Relaxed crystal structures

Ba2Ag5Ga3 (P-4m2), relaxed in r2SCAN:
{"group": "P-4m2", "cell": {"a": 4.566, "c": 11.342}, "sites": [["Ba", "2g", 0, 0.5, 0.2532], ["Ag", "1a", 0, 0, 0], ["Ag", "1b", 0.5, 0.5, 0], ["Ag", "1c", 0.5, 0.5, 0.5], ["Ag", "2g", 0, 0.5, 0.8572], ["Ga", "1d", 0, 0, 0.5], ["Ga", "2g", 0, 0.5, 0.6231]]}

Ag4Au9Ga2 (P31m), relaxed in r2SCAN:
{"group": "P31m", "cell": {"a": 5.053, "c": 11.699}, "sites": [["Au", "3c", 0.3298, 0, 0.104], ["Ga", "1a", 0, 0, 0.3016], ["Ag", "2b", "1/3", "2/3", 0.3016], ["Au", "3c", 0.3275, 0, 0.5009], ["Ga", "1a", 0, 0, 0.7], ["Ag", "2b", "1/3", "2/3", 0.6998], ["Au", "3c", 0.6698, 0, 0.8973]]}

Au13Ga2 (P31m), relaxed in r2SCAN:
{"group": "P31m", "cell": {"a": 5.039, "c": 11.828}, "sites": [["Au", "3c", 0.3288, 0, 0.104], ["Ga", "1a", 0, 0, 0.3084], ["Au", "2b", "1/3", "2/3", 0.3021], ["Au", "3c", 0.3264, 0, 0.5031], ["Ga", "1a", 0, 0, 0.6975], ["Au", "2b", "1/3", "2/3", 0.7034], ["Au", "3c", 0.671, 0, 0.9012]]}

Ag5Ga3Te8 (P-4), relaxed in r2SCAN:
{"group": "P-4", "cell": {"a": 6.279, "c": 12.486}, "sites": [["Ag", "1a", 0, 0, 0], ["Ag", "1b", 0, 0, 0.5], ["Ag", "1d", 0.5, 0.5, 0.5], ["Ag", "2g", 0, 0.5, 0.246], ["Ga", "1c", 0.5, 0.5, 0], ["Ga", "2g", 0, 0.5, 0.7499], ["Te", "4h", 0.2657, 0.2478, 0.1228], ["Te", "4h", 0.7598, 0.7444, 0.6305]]}

Ag3Ga2Te5 (C2), relaxed in r2SCAN:
{"group": "C2", "cell": {"a": 14.203, "b": 6.347, "c": 9.953, "beta": 136.75}, "sites": [["Ag", "2a", 0, 0, 0], ["Ag", "4c", 0.3048, 0.5095, 0.4018], ["Ga", "4c", 0.1014, 0.5234, 0.8016], ["Te", "2b", 0, 0.2846, 0.5], ["Te", "4c", 0.1978, 0.2599, 0.0883], ["Te", "4c", 0.5969, 0.2435, 0.3009]]}

Ag5Ga4Te9 (C2), relaxed in r2SCAN:
{"group": "C2", "cell": {"a": 13.665, "b": 6.371, "c": 13.247, "beta": 106.47}, "sites": [["Ag", "2a", 0, 0, 0], ["Ag", "4c", 0.8318, 0.4979, 0.1144], ["Ga", "4c", 0.1643, 0.5196, 0.2232], ["Ga", "4c", -0.0005, 0.0082, 0.3341], ["Ag", "4c", 0.3316, 0.0074, 0.4385], ["Te", "4c", 0.1658, 0.7365, 0.0582], ["Te", "4c", 0.0063, 0.2541, 0.1746], ["Te", "4c", 0.8311, 0.7806, 0.2756], ["Te", "4c", 0.1591, 0.7558, 0.3857], ["Te", "2b", 0, 0.2416, 0.5]]}

Ag7Ga6Te13 (C2), relaxed in r2SCAN:
{"group": "C2", "cell": {"a": 13.677, "b": 6.363, "c": 18.372, "beta": 92.53}, "sites": [["Ag", "2a", 0, 0, 0], ["Ag", "4c", 0.8044, 0.4987, 0.08], ["Ga", "4c", 0.1119, 0.521, 0.1543], ["Ga", "4c", 0.9207, 0.0085, 0.231], ["Ag", "4c", 0.2275, 0.0122, 0.306], ["Ag", "4c", 0.0366, 0.505, 0.387], ["Ga", "4c", 0.3453, 0.5108, 0.4609], ["Te", "4c", 0.1523, 0.7363, 0.0399], ["Te", "4c", 0.9651, 0.255, 0.1208], ["Te", "4c", 0.7657, 0.7807, 0.1917], ["Te", "4c", 0.0687, 0.7574, 0.2668], ["Te", "4c", 0.8817, 0.2421, 0.3457], ["Te", "4c", 0.1965, 0.2578, 0.429], ["Te", "2b", 0, 0.7814, 0.5]]}

Ag6GaGe (P-6m2), relaxed in r2SCAN:
{"group": "P-6m2", "cell": {"a": 5.829, "c": 4.669}, "sites": [["Ga", "1c", "1/3", "2/3", 0], ["Ge", "1f", "2/3", "1/3", 0.5], ["Ag", "3j", 0.8333, 0.1667, 0], ["Ag", "3k", 0.1681, 0.8319, 0.5]]}

Ag3Ga2Te5 (C2), relaxed in r2SCAN:
{"group": "C2", "cell": {"a": 13.643, "b": 6.369, "c": 14.165, "beta": 92.14}, "sites": [["Ag", "4c", 0.8519, 0.4845, 0.0547], ["Ag", "4c", 0.0522, 0, 0.1544], ["Ga", "4c", 0.7502, 0.0136, 0.2495], ["Ga", "4c", 0.95, 0.5046, 0.3503], ["Ag", "4c", 0.6505, 0.5027, 0.4481], ["Te", "2a", 0, 0.2351, 0], ["Te", "4c", 0.1985, 0.7315, 0.1005], ["Te", "4c", 0.8958, 0.7526, 0.2074], ["Te", "4c", 0.1014, 0.2755, 0.3012], ["Te", "4c", 0.8055, 0.2523, 0.3951], ["Te", "2b", 0, 0.7364, 0.5]]}

Ag7Ga6Te13 (C2), relaxed in r2SCAN:
{"group": "C2", "cell": {"a": 13.866, "b": 6.389, "c": 18.064, "beta": 93.4}, "sites": [["Ag", "2a", 0, 0, 0], ["Ga", "4c", 0.8047, 0.4777, 0.0745], ["Ag", "4c", 0.1117, 0.498, 0.1547], ["Ag", "4c", 0.9125, -0.0063, 0.2287], ["Ga", "4c", 0.2275, -0.0041, 0.3066], ["Ga", "4c", 0.0361, 0.495, 0.3825], ["Ag", "4c", 0.3461, 0.4937, 0.4629], ["Te", "4c", 0.1553, 0.7394, 0.0343], ["Te", "4c", 0.9548, 0.2559, 0.1138], ["Te", "4c", 0.7618, 0.7196, 0.1888], ["Te", "4c", 0.0757, 0.7529, 0.2736], ["Te", "4c", 0.881, 0.2644, 0.3464], ["Te", "4c", 0.1867, 0.2494, 0.4166], ["Te", "2b", 0, 0.7253, 0.5]]}

Ag7Ga6Te13 (C2221), relaxed in r2SCAN:
{"group": "C222_1", "cell": {"a": 79.519, "b": 6.326, "c": 6.35}, "sites": [["Ag", "4a", 0.7511, 0, 0], ["Ga", "4a", 0.827, 0, 0], ["Ag", "4a", 0.9041, 0, 0], ["Ga", "4a", 0.9808, 0, 0], ["Ag", "4a", 0.0575, 0, 0], ["Ga", "4a", 0.1343, 0, 0], ["Ag", "4a", 0.2105, 0, 0], ["Ga", "4a", 0.2886, 0, 0], ["Ag", "4a", 0.3661, 0, 0], ["Ga", "4a", 0.4425, 0, 0], ["Ag", "4a", 0.5192, 0, 0], ["Ga", "4a", 0.5958, 0, 0], ["Ag", "4a", 0.6718, 0, 0], ["Te", "4b", 0, 0.2312, 0.25], ["Te", "8c", 0.0383, 0.25, 0.7308], ["Te", "8c", 0.0767, 0.2688, 0.25], ["Te", "8c", 0.115, 0.2495, 0.7697], ["Te", "8c", 0.1533, 0.2302, 0.253], ["Te", "8c", 0.1915, 0.2546, 0.7343], ["Te", "8c", 0.2298, 0.2638, 0.2517]]}
